Relaxed structures: amorphous Hf51Zr29Y12Ti8 oxide

A learned potential made each cell by melting and quenching, and DFT then relaxed it at 0 K.

A cell of the glass, with its volume free (Hf17O66Ti3Y4Zr10), relaxed in r2SCAN+rVV10:
100
Lattice="10.7444 0 0 0 10.7444 0 0 0 10.7444" pbc="T T T"
O 9.283 6.358 0.045
O 7.453 1.698 0.141
Hf 1.157 2.08 0.094
O 1.819 9.213 0.121
O 9.865 1.117 0.377
Zr 2.693 7.392 0.434
Hf 7.577 5.477 0.541
O 6.082 9.834 0.658
Hf 3.948 3.84 0.786
Y 0.286 5.207 1.145
Hf 5.719 0.921 1.238
Hf 10.648 9.954 1.251
O 2.092 3.303 1.542
Hf 5.994 8.098 1.586
O 1.314 0.746 1.74
Ti 8.702 2.025 1.794
O 10.251 3.135 1.958
O 4.051 7.885 1.988
O 7.795 3.867 2.122
O 1.846 6.4 2.082
O 9.004 8.966 2.159
O 6.765 6.271 2.263
O 5.153 2.791 2.356
O 4.231 5.11 2.381
O 7.258 1.032 2.584
O 9.661 5.9 2.635
O 0.916 8.918 2.628
O 4.458 0.303 2.69
O 9.805 0.582 2.76
Zr 6.075 4.565 3.295
Hf 0.611 2.009 3.417
Y 2.645 9.98 3.352
O 6.456 8.921 3.486
Zr 8.168 10.164 3.542
Hf 3.22 6.429 3.586
Y 10.293 7.659 3.8
Hf 9.246 4.411 3.881
O 2.461 1.497 4.059
Hf 4.386 1.805 4.118
O 8.905 2.391 4.066
O 0.523 3.883 4.265
O 5.208 6.156 4.502
O 3.707 8.302 4.556
O 7.514 4.887 4.761
O 1.488 7.018 4.815
O 9.377 9.339 4.883
O 5.214 3.484 4.968
O 2.936 5.012 5.093
Hf 5.712 8.005 5.154
O 9.931 5.897 5.281
O 0.162 1.375 5.359
O 1.74 9.779 5.414
O 4.932 0.585 5.536
O 7.664 7.484 5.584
O 7.605 0.304 5.712
Hf 1.019 5.114 5.835
Zr 9.015 1.744 6.016
Zr 4.689 4.944 6.33
Zr 2.448 8.034 6.362
O 9.107 3.715 6.485
Zr 8.253 5.81 6.645
Hf 1.128 0.307 6.811
O 4.321 7.114 6.788
O 6.042 9.035 6.848
Zr 8.543 9.095 6.811
O 2.582 1.537 7.121
Hf 6.003 0.312 7.205
O 9.835 0.08 7.289
O 10.297 8.234 7.301
O 6.364 5.488 7.415
O 1.812 6.367 7.373
O 0.925 3.926 7.459
O 3.697 4.133 7.829
O 2.022 9.428 7.936
O 5.774 2.25 8.077
O 9.726 5.601 8.121
O 8.343 2.095 8.243
O 8.032 7.526 8.194
O 7.573 10.284 8.396
Hf 9.841 3.573 8.508
O 4.466 10.73 8.518
Hf 3.74 2.041 8.611
Y 5.822 7.498 8.573
O 0.127 1.699 8.894
Zr 2.007 4.979 8.925
Zr 9.995 7.412 9.156
Hf 9.175 0.464 9.254
Ti 2.992 9.83 9.422
Ti 6.746 2.906 9.642
O 3.984 8.264 9.758
O 2.491 0.803 9.934
O 2.693 3.214 9.882
O 8.263 4.033 9.85
O 1.069 6.623 10.027
O 0.383 3.994 10.08
O 9.904 9.395 10.07
O 4.873 2.077 10.535
O 3.396 5.565 10.462
O 5.934 4.316 10.618
O 6.501 7.081 10.63

A cell of the glass, with its volume free (Hf18O68Ti3Y4Zr10), relaxed in r2SCAN+rVV10:
103
Lattice="10.8731 0 0 0 10.8731 0 0 0 10.8731" pbc="T T T"
Hf 6.517 2.239 0.049
O 2.166 7.801 0.023
Hf 7.226 6.654 0.503
O 4.192 5.516 0.635
Hf 0.284 7.013 0.618
O 7.506 8.797 0.631
Zr 3.491 0.846 0.692
O 4.728 3.014 0.813
O 5.604 0.587 0.924
O 9.765 4.524 0.947
O 8.295 1.883 0.986
O 7.09 4.566 0.959
Zr 3.896 7.496 1.035
O 9.113 7.049 1.103
O 2.041 10.284 1.081
O 9.993 10.579 1.173
Zr 0.79 3.705 1.373
O 4.862 9.213 1.51
O 2.17 2.158 1.598
O 1.23 5.682 1.855
O 0.136 8.382 2.128
Zr 8.94 8.959 2.058
Zr 8.457 3.382 2.21
Hf 5.375 4.602 2.201
O 5.938 6.662 2.166
O 10.337 2.382 2.43
O 6.425 2.877 2.714
Zr 0.792 10.301 2.666
O 3.849 0.687 2.848
O 7.576 10.324 2.825
O 3.091 7.374 2.89
Hf 5.587 10.51 3.001
O 3.627 4.308 3.154
Hf 2.935 2.37 3.563
O 1.237 3.693 3.553
Hf 2.208 5.689 3.823
O 8.228 7.635 3.763
O 9.904 10.004 3.793
O 1.34 1.129 4.12
O 8.549 2.61 4.144
O 6.326 4.959 4.107
O 5.215 8.819 4.147
Ti 10.744 2.436 4.234
O 1.606 9.253 4.236
Zr 6.454 7.007 4.392
O 6.318 0.827 4.463
Hf 8.341 0.31 4.602
Ti 3.368 8.543 4.596
O 0.529 6.328 4.722
Hf 6.385 2.842 4.873
O 4.322 2.394 4.986
Y 10.032 8.024 5.063
O 3.532 6.873 5.263
O 10.144 1.099 5.556
O 10.498 3.648 5.588
O 2.353 4.748 5.744
O 8.032 9.807 5.881
O 3.32 9.753 5.997
Y 1.198 10.633 6.235
O 7.63 1.791 6.391
O 6.562 6.833 6.376
Hf 0.485 5.261 6.536
O 5.756 3.748 6.598
O 9.85 6.58 6.807
O 10.667 9.113 6.85
Hf 9.439 2.479 6.977
Y 4.04 2.305 7.183
Zr 3.445 5.884 7.202
O 1.867 1.557 7.319
O 5.108 0.478 7.479
O 8.574 4.237 7.542
O 1.66 6.453 7.703
O 4.32 7.734 7.728
Y 7.378 10.792 7.715
Hf 4.027 9.721 7.952
O 0.06 3.733 8.14
O 2.996 4 8.2
Hf 6.7 4.224 8.287
Hf 6.321 7.351 8.318
Hf 10.064 7.884 8.325
O 2.011 9.654 8.317
O 9.457 1.009 8.359
O 8.201 8.367 8.466
O 5.972 9.347 8.633
O 5.076 5.495 8.656
Hf 1.362 2.368 9.122
O 5.473 2.891 9.216
O 7.537 5.88 9.452
Zr 9.554 4.405 9.619
O 7.911 3.141 9.657
O 10.43 6.236 9.674
O 3.195 1.936 9.847
O 0.77 0.505 9.914
O 7.381 0.394 9.994
Zr 3.842 4.085 10.082
O 10.836 8.762 10.072
Ti 1.578 9.652 10.071
O 3.875 10.145 10.058
O 10.543 2.649 10.43
O 5.605 7.594 10.42
Hf 9.535 0.879 10.46
O 1.804 4.045 10.499
Hf 5.977 9.739 10.648

A cell of the glass, with its volume free (Hf18O66Ti2Y4Zr10), relaxed in r2SCAN+rVV10:
100
Lattice="10.6033 0 0 0 10.6033 0 0 0 10.6033" pbc="T T T"
O 2.856 4.351 0.018
O 3.529 1.882 0.051
O 8.157 3.895 0.062
O 5.39 8.761 0.179
O 0.442 3.962 0.287
Y 7.487 5.946 0.344
O 3.21 6.943 0.343
O 0.767 1.253 0.36
O 8.016 8.33 0.714
Hf 7.131 2.294 1.007
Hf 2.077 2.742 1.146
Zr 1.88 8.833 1.062
O 5.911 0.556 1.173
O 9.564 6.128 1.175
O 10.416 9.478 1.207
O 5.27 3.596 1.368
Hf 4.119 5.459 1.464
O 9.19 2.345 1.591
O 3.573 9.879 1.601
Hf 6.573 9.289 1.796
O 5.919 6.41 1.87
Hf 9.589 7.878 2.089
Zr 9.899 4.372 2.191
O 1.149 7.323 2.202
Hf 10.256 0.692 2.295
O 8.09 0.125 2.583
O 2.941 4.132 2.626
O 0.693 2.658 2.748
O 3.161 1.739 2.805
O 1.455 10.273 2.903
O 6.836 2.574 3.039
O 8.24 4.782 3.027
O 3.672 6.626 3.083
Hf 4.804 2.911 3.247
O 7.758 8.04 3.179
O 5.287 8.932 3.345
Zr 3.631 10.376 3.539
Zr 5.682 6.962 3.839
O 0.296 5.328 3.859
Hf 1.916 6.722 4.011
O 10.239 8.393 3.989
O 5.268 1.038 4.092
Ti 7.211 0.965 4.087
O 5.346 4.743 4.242
O 10.135 0.706 4.33
Zr 1.859 3.046 4.403
O 2.62 8.741 4.527
Y 7.44 4.211 4.916
Zr 0.84 9.852 4.971
O 7.16 10.023 5.139
O 3.87 3.021 5.19
O 7.195 6.663 5.235
Zr 8.489 8.407 5.159
O 2.204 1.017 5.279
O 7.953 2.091 5.276
O 2.306 4.985 5.288
O 4.371 6.867 5.579
O 0.395 3.203 5.748
O 1.374 7.226 6.039
O 4.301 10.083 5.96
Hf 0.151 5.242 6.088
Hf 4.283 4.868 6.17
O 9.546 7.004 6.288
O 9.943 9.549 6.307
Y 9.665 1.537 6.546
O 8.85 4.701 6.474
Hf 3.86 1.466 6.589
Zr 3.268 8.258 6.594
O 6.128 4.941 6.943
O 5.816 1.481 7.022
Hf 6.123 9.947 6.984
O 7.419 8.394 7.095
O 1.729 9.512 7.245
Zr 7.72 6.326 7.343
O 8.053 0.267 7.554
O 3.782 3.497 7.698
Hf 0.12 7.976 7.788
O 4.787 8.58 7.902
O 0.629 5.558 8.006
O 8.578 2.762 8.227
O 3.224 6.477 8.197
O 3.356 0.849 8.374
O 0.398 1.866 8.41
Ti 7.209 1.61 8.466
O 9.113 7.236 8.75
Hf 1.404 0.212 8.917
O 10.333 9.713 8.895
O 6.145 10.449 9.014
O 6.708 6.898 9.104
Y 8.219 9.235 9.285
Zr 4.768 7.294 9.473
Hf 4.423 3.475 9.59
Hf 1.765 5.863 9.577
O 6.029 2.367 9.765
O 1.011 7.622 9.768
Hf 9.766 2.568 9.973
O 2.709 9.63 9.954
O 5.144 5.298 10.112
O 8.272 1.105 10.176
Hf 4.498 0.056 10.291

A cell of the glass, with its volume free (Hf17O66Ti3Y4Zr10), relaxed in r2SCAN+rVV10:
100
Lattice="10.9474 0 0 0 10.9474 0 0 0 10.9474" pbc="T T T"
Hf 5.48 0.379 0.073
Hf 5.103 3.613 0.404
O 0.431 6.022 0.447
O 6.035 6.892 0.355
O 8.866 7.614 0.475
Hf 4.14 6.542 0.618
O 0.914 0.472 0.671
O 6.271 9.496 0.665
O 1.723 3.214 0.845
Zr 7.745 5.687 0.865
Zr 8.221 10.11 0.881
O 3.756 10.609 0.855
Zr 10.938 7.881 1.315
O 5.229 1.9 1.47
O 1.711 8.927 1.5
Hf 0.236 4.314 1.55
O 4.671 4.94 1.907
O 9.246 5.077 2.029
O 9.985 9.94 2.019
Ti 6.122 8.203 2.145
O 10.087 2.51 2.234
O 4.247 7.78 2.176
Hf 0.015 0.696 2.499
O 7.872 8.779 2.516
O 7.549 0.403 2.569
O 7.015 3.794 2.581
O 6.806 6.53 2.68
Y 3.253 9.766 2.827
O 0.366 7.039 3.036
Hf 6.293 1.864 3.18
O 1.59 0.175 3.513
Hf 9.012 3.74 3.586
O 0.351 4.343 3.568
O 5.566 9.33 3.569
Hf 5.884 5.137 3.802
Zr 8.541 9.883 4.027
O 4.677 0.867 4.072
O 9.887 0.565 4.335
O 2.973 6.28 4.321
O 7.777 2.332 4.418
O 5.006 3.406 4.38
Hf 0.992 5.936 4.631
O 7.742 4.924 4.842
O 10.228 9.05 4.861
O 3.249 9.418 5.061
O 7.809 8.159 5.276
Hf 5.362 10.274 5.303
O 7.293 10.899 5.396
Hf 3.794 2.223 5.465
O 9.815 3.299 5.505
O 5.481 6.447 5.488
Y 0.811 10.611 5.543
O 10.136 5.992 5.676
Hf 3.509 7.531 5.704
O 1.913 1.68 5.875
Zr 8.552 1.591 6.118
O 1.773 4.501 6.147
O 1.421 7.478 6.178
Hf 9.733 7.858 6.378
Ti 8.695 4.722 6.484
Ti 6.712 7.442 6.515
O 4.488 0.645 6.574
O 5.245 8.756 6.646
Zr 0.588 3.047 6.771
O 10.445 1.055 6.893
O 7.789 3.279 7.203
O 8.057 6.344 7.226
O 4.048 2.993 7.304
O 0.076 9.409 7.375
O 8.47 8.957 7.591
O 3.575 7.014 7.698
O 10.078 4.19 7.87
O 8.044 0.823 7.959
Y 3.1 4.829 8.185
Hf 1.36 7.954 8.272
Zr 3.861 1.224 8.421
O 10.216 7.171 8.399
O 2.72 9.466 8.376
Hf 9.605 10.606 8.384
O 1.508 3.192 8.627
O 6.406 7.651 8.616
Hf 4.604 8.582 8.721
O 1.479 6.03 8.913
O 5.011 10.558 9.17
Hf 8.364 7.695 9.293
O 2.232 0.785 9.46
Y 8.304 2.537 9.518
Zr 10.618 5.343 9.456
O 10.101 1.198 9.636
O 4.871 2.112 9.895
O 8.606 5.718 9.889
O 8.901 9.601 9.978
O 0.688 8.66 10.114
O 4.017 4.928 10.226
Zr 0.866 2.1 10.331
O 3.561 8.064 10.356
O 10.279 3.633 10.636
Zr 2.165 9.938 10.653
O 7.452 0.879 10.844
O 6.943 3.987 10.816

A cell of the glass, with its volume free (Hf17O66Ti3Y4Zr10), relaxed in r2SCAN+rVV10:
100
Lattice="10.6456 0 0 0 10.6456 0 0 0 10.6456" pbc="T T T"
O 9.898 3.541 0.028
O 4.091 5.263 0.139
O 6.701 6.538 0.214
O 4.111 2.417 0.289
O 6.966 3.774 0.257
O 10.436 7.459 0.319
O 10.258 10.306 0.291
O 2.863 7.775 0.541
Zr 0.112 1.684 0.663
O 6.313 0.692 1.156
O 8.868 5.675 1.312
Y 8.453 7.929 1.435
Hf 2.413 5.526 1.518
Hf 7.584 2.281 1.627
O 5.345 8.902 1.678
Zr 6.43 5.386 1.812
O 1.872 1.489 1.882
O 9.533 1.758 2.293
Hf 3.998 2.368 2.328
Ti 3.744 8.007 2.266
O 4.472 6.426 2.374
O 5.707 3.352 2.454
O 0.681 4.732 2.464
O 3.109 4.108 2.63
O 8.136 9.74 2.643
O 1.966 7.064 2.754
O 8.005 3.994 2.873
Hf 6.21 10.351 2.949
O 7.204 6.829 2.973
O 9.831 7.262 3.11
O 0.476 9.884 3.138
O 4.305 0.493 3.205
Hf 9.572 5.259 3.213
O 7.22 1.383 3.522
Zr 2.003 0.489 3.698
O 3.013 9.012 3.8
Zr 9.287 0.379 3.86
Zr 0.687 8.056 4.038
O 3.096 2.337 4.385
Y 1.764 4.152 4.496
O 5.997 8.884 4.484
O 0.414 1.388 4.57
Y 7.2 3.512 4.865
O 6.013 5.499 4.866
O 8.539 5.621 4.968
O 9.34 9.159 5
Zr 7.21 7.17 5.056
O 10.242 3.848 5.173
O 0.644 6.192 5.217
Hf 4.284 9.517 5.36
O 8.585 1.462 5.524
O 3.202 5.599 5.547
O 2.67 0.135 5.682
O 5.234 0.567 5.953
O 5.238 3.363 6.184
O 0.934 8.507 6.174
Zr 3.68 2.01 6.38
Hf 10.297 2.101 6.457
O 1.803 3.013 6.642
Hf 4.939 5.357 6.553
Hf 9.619 5.23 6.705
Hf 1.981 6.794 6.732
O 3.504 8.311 6.664
O 6.177 7.075 6.847
Ti 9.611 8.885 6.804
O 8.114 3.834 6.923
O 8.766 7.213 6.939
O 0.299 0.274 6.958
Y 6.976 1.051 7.14
O 8.19 9.801 7.376
Zr 1.892 9.921 7.516
O 0.621 5.811 7.87
O 3.479 0.605 7.952
O 10.372 3.582 8.003
O 3.177 5.607 8.023
O 9.009 1.485 8.137
O 3.632 3.023 8.477
Hf 1.72 4 8.538
O 6.485 2.687 8.614
O 5.598 5.476 8.634
O 10.369 9.038 8.641
O 2.135 7.999 8.725
Hf 7.04 7.008 8.86
O 8.626 5.518 8.989
O 6.707 0.157 9.105
Zr 8.419 3.209 9.097
O 5.258 8.139 9.268
Hf 8.783 10.406 9.366
Hf 3.782 6.85 9.524
O 1.654 10.63 9.484
Ti 3.068 1.281 9.66
Zr 5.194 3.707 9.743
O 1.517 2.454 9.87
O 7.811 8.681 10.013
O 1.494 5.224 10.33
Hf 1.001 8.842 10.263
Hf 10.09 5.537 10.41
Hf 5.677 9.828 10.437
O 3.897 10.532 10.52
O 8.558 1.516 10.554

A cell of the glass, with its volume free (Hf18O68Ti3Y4Zr10), relaxed in r2SCAN+rVV10:
103
Lattice="10.9205 0 0 0 10.9205 0 0 0 10.9205" pbc="T T T"
Hf 0.575 6.064 0.07
O 8.296 7.825 0.14
O 4.229 5.338 0.211
Y 2.775 3.738 0.381
O 3.492 7.888 0.576
O 8.388 10.305 0.575
Zr 7.724 1.33 0.789
O 9.752 1.706 0.925
O 5.91 10.682 0.872
Hf 9.848 8.911 0.957
O 3.626 1.798 1.146
O 0.529 10.24 1.332
O 6.921 5.62 1.352
O 1.709 5.502 1.634
Hf 4.872 6.648 1.571
O 10.425 7.123 1.714
Y 2.599 9.434 1.957
O 7.613 2.891 2.145
O 5.995 8.276 2.288
Hf 0.015 0.994 2.397
O 1.216 2.57 2.414
Zr 8.235 4.744 2.678
Ti 6.012 10.086 2.727
O 7.395 0.465 2.875
O 3.26 3.793 2.901
O 3.459 7.667 3.025
O 9.527 9.244 2.992
Hf 3.374 1.74 3.091
O 10.206 5.025 3.125
O 4.351 10.678 3.079
Hf 1.276 4.417 3.269
O 1.854 0.297 3.461
O 5.28 5.779 3.482
O 8.066 6.574 3.626
Zr 10.01 7.228 3.741
O 5.237 2.575 3.782
O 9.677 1.237 3.95
Hf 7.108 2.139 4.047
Hf 6.341 7.425 4.304
O 0.985 7.84 4.253
O 6.917 9.397 4.328
O 8.058 3.836 4.482
O 2.564 5.526 4.618
Zr 8.809 10.394 4.644
Zr 4.349 4.299 4.658
Ti 2.867 7.431 4.68
O 3.265 1.902 5.167
O 0.781 3.75 5.171
O 4.614 7.602 5.438
O 9.382 8.468 5.395
Hf 2.161 0.182 5.549
O 2.708 9.166 5.585
O 0.183 10.434 5.556
O 7.321 1.042 5.676
Y 9.665 3.533 5.947
O 5.829 4.473 5.905
O 10.54 6.135 5.944
O 7.184 7.072 6.08
Hf 0.474 8.334 6.3
Zr 1.567 5.044 6.587
O 2.025 7.022 6.68
O 3.328 4.019 6.753
O 8.835 10.466 6.836
O 3.827 0.084 6.977
O 6.238 9.485 6.95
O 1.554 1.427 7.069
Zr 4.269 8.914 7.124
Hf 8.138 8.503 7.225
O 8.302 4.667 7.31
Hf 6.399 5.673 7.338
Hf 3.601 2.095 7.39
Zr 10.689 0.423 7.514
O 9.713 2.126 7.576
O 1.096 9.653 7.73
Zr 6.957 0.349 7.773
O 10.058 7.928 7.816
O 0.138 4.426 7.887
O 4.889 6.973 7.949
O 5.706 2.096 7.988
Hf 9.698 5.939 7.965
O 7.78 6.876 8.503
O 3.183 8.722 8.873
O 7.892 9.627 8.913
O 6.179 4.825 9.191
O 5.553 10.484 9.283
O 3.298 2.205 9.379
O 0.208 0.446 9.484
O 7.874 1.433 9.463
Ti 6.71 3.032 9.455
O 2.041 6.032 9.616
Hf 3.819 6.94 9.712
Hf 1.47 9.724 9.696
Y 10.132 2.748 9.779
O 9.696 5.803 10.004
Zr 4.396 0.808 10.443
O 8.174 3.793 10.397
Hf 7.589 5.975 10.42
O 0.439 8.249 10.511
Hf 6.849 9.228 10.54
O 5.836 7.378 10.562
O 0.66 3.975 10.745
O 5.912 2.31 10.881
O 2.904 10.464 10.902
